Relaxed structures from a DFT study of these cases:
- Rh in place of one Ti atom 1.0 Å below the Si-terminated C54-TiSi2(111) surface; axes a < b < c
- Rh in place of one Ti atom 1.8 Å below the Si-terminated C54-TiSi2(111) surface; axes a < b < c
- Rh in place of one Ti atom 4.7 Å below the Si-terminated C54-TiSi2(111) surface; axes a < b < c

They can include metastable forms, forms that only their symmetry keeps from distorting, and reference structures, such as a clean host or a free molecule. Many lattices were held, and may come from another functional. Learned potentials proposed many of the starting structures, and made any amorphous part.

A slab (1 Rh, 36 Si and 17 Ti atoms), relaxed in rev-vdW-DF2 with the first 15 atoms held:
54
Lattice="7.6399 0 0 -3.5942 8.9087 0 0 0 24.4" pbc="T T F"
Si 1.923 2.756 5.5
Si -1.822 5.725 5.5
Si 2.073 8.695 5.5
Si 4.988 2.775 6.434
Si 1.243 5.744 6.434
Si -2.502 8.714 6.434
Ti 3.425 0.784 6.756
Ti -0.319 3.754 6.756
Ti 3.576 6.724 6.756
Ti 6.49 0.804 7.689
Ti 2.746 3.773 7.689
Ti -0.999 6.743 7.689
Si 1.183 1.783 8.011
Si 5.079 4.752 8.011
Si 1.334 7.722 8.011
Si 4.26 1.832 8.929
Si 0.52 4.802 8.922
Si 4.408 7.771 8.93
Si -1.099 2.864 9.207
Si 2.793 5.829 9.209
Si -0.95 8.803 9.216
Si 1.953 2.859 10.132
Si -1.798 5.829 10.143
Si 2.098 8.794 10.131
Ti 0.394 0.873 10.51
Ti 4.283 3.839 10.504
Ti 0.536 6.803 10.516
Ti 3.443 0.893 11.433
Ti -0.305 3.895 11.412
Ti 3.585 6.827 11.421
Si 5.802 1.822 11.708
Si 2.038 4.814 11.718
Si -1.73 7.796 11.721
Si 1.253 1.974 12.641
Si 5.117 4.903 12.701
Si 1.398 7.841 12.72
Si 7.233 0.006 12.888
Si 3.512 2.917 12.992
Si -0.233 5.904 13.024
Si -1.105 3.058 13.663
Si 2.842 5.939 13.749
Si -0.878 8.85 13.766
Ti 5.025 0.997 14.298
Ti 1.272 3.967 14.348
Ti -2.446 6.869 14.404
Rh 0.521 0.972 14.886
Ti 4.393 3.925 15.146
Ti 0.648 6.988 15.163
Si 2.745 2.059 15.487
Si 3.001 8.119 15.486
Si -0.888 5.03 15.562
Si -0.982 2.642 15.975
Si 2.895 5.806 16.112
Si -1.049 8.718 16.159

A slab (1 Rh, 36 Si and 17 Ti atoms), relaxed in rev-vdW-DF2 with the first 15 atoms held:
54
Lattice="7.6399 0 0 -3.5942 8.9087 0 0 0 24.4" pbc="T T F"
Si 1.923 2.756 5.5
Si -1.822 5.725 5.5
Si 2.073 8.695 5.5
Si 4.988 2.775 6.434
Si 1.243 5.744 6.434
Si -2.502 8.714 6.434
Ti 3.425 0.784 6.756
Ti -0.319 3.754 6.756
Ti 3.576 6.724 6.756
Ti 6.49 0.804 7.689
Ti 2.746 3.773 7.689
Ti -0.999 6.743 7.689
Si 1.183 1.783 8.011
Si 5.079 4.752 8.011
Si 1.334 7.722 8.011
Si 4.253 1.829 8.924
Si 0.512 4.8 8.925
Si 4.41 7.768 8.93
Si -1.098 2.867 9.207
Si 2.787 5.829 9.218
Si -0.956 8.794 9.203
Si 1.942 2.858 10.134
Si -1.801 5.824 10.149
Si 2.103 8.79 10.15
Ti 0.404 0.862 10.508
Ti 4.28 3.829 10.516
Ti 0.533 6.802 10.503
Ti 3.421 0.917 11.386
Ti -0.311 3.861 11.447
Ti 3.588 6.861 11.427
Si 5.788 1.859 11.655
Si 2.042 4.809 11.73
Si -1.687 7.781 11.748
Si 1.255 1.912 12.725
Si 5.158 4.856 12.73
Si 1.403 7.801 12.69
Si 3.517 2.97 12.975
Si -0.234 5.904 13.007
Si 3.715 8.873 12.99
Si 2.818 5.963 13.729
Si 2.726 0.013 13.798
Si -1.08 2.947 13.793
Rh 5.044 0.958 13.944
Ti -2.481 6.911 14.337
Ti 1.308 3.95 14.382
Ti 0.552 1.042 15.145
Ti 0.674 7.021 15.137
Ti 4.445 4 15.153
Si 2.965 1.998 15.504
Si -0.926 5.164 15.513
Si 2.891 8.212 15.537
Si 2.818 5.771 16.059
Si -0.912 2.894 16.191
Si -1.126 8.554 16.17

A slab (1 Rh, 36 Si and 17 Ti atoms), relaxed in rev-vdW-DF2 with the first 15 atoms held:
54
Lattice="7.6399 0 0 -3.5942 8.9087 0 0 0 24.4" pbc="T T F"
Si 1.923 2.756 5.5
Si -1.822 5.725 5.5
Si 2.073 8.695 5.5
Si 4.988 2.775 6.434
Si 1.243 5.744 6.434
Si -2.502 8.714 6.434
Ti 3.425 0.784 6.756
Ti -0.319 3.754 6.756
Ti 3.576 6.724 6.756
Ti 6.49 0.804 7.689
Ti 2.746 3.773 7.689
Ti -0.999 6.743 7.689
Si 1.183 1.783 8.011
Si 5.079 4.752 8.011
Si 1.334 7.722 8.011
Si 4.279 1.877 8.867
Si 0.514 4.804 8.912
Si 4.429 7.765 8.931
Si -1.098 2.854 9.213
Si 2.793 5.828 9.207
Si -0.962 8.837 9.175
Si 1.926 2.888 10.115
Si -1.79 5.846 10.126
Si 2.129 8.757 10.113
Ti 0.351 0.879 10.476
Ti 4.281 3.853 10.492
Ti 0.555 6.792 10.512
Rh 3.437 0.909 11.343
Ti -0.299 3.88 11.399
Ti 3.617 6.847 11.401
Si 5.778 1.814 11.711
Si 2.068 4.792 11.729
Si -1.653 7.77 11.753
Si 1.197 1.927 12.673
Si 5.175 4.869 12.693
Si 1.468 7.782 12.732
Si 3.52 2.957 12.91
Si 3.685 8.885 12.947
Si -0.222 5.929 12.959
Si -1.044 2.988 13.708
Si 2.892 5.916 13.743
Si 2.789 0.001 13.792
Ti 1.343 3.91 14.324
Ti -2.398 6.946 14.283
Ti 5.111 0.964 14.358
Ti 0.541 0.995 15.091
Ti 4.432 3.97 15.09
Ti 0.675 6.978 15.121
Si 2.878 2.02 15.384
Si -0.904 5.099 15.496
Si 3.015 8.013 15.496
Si -1.017 2.755 16.057
Si 2.815 5.669 16.097
Si -1.01 8.59 16.175
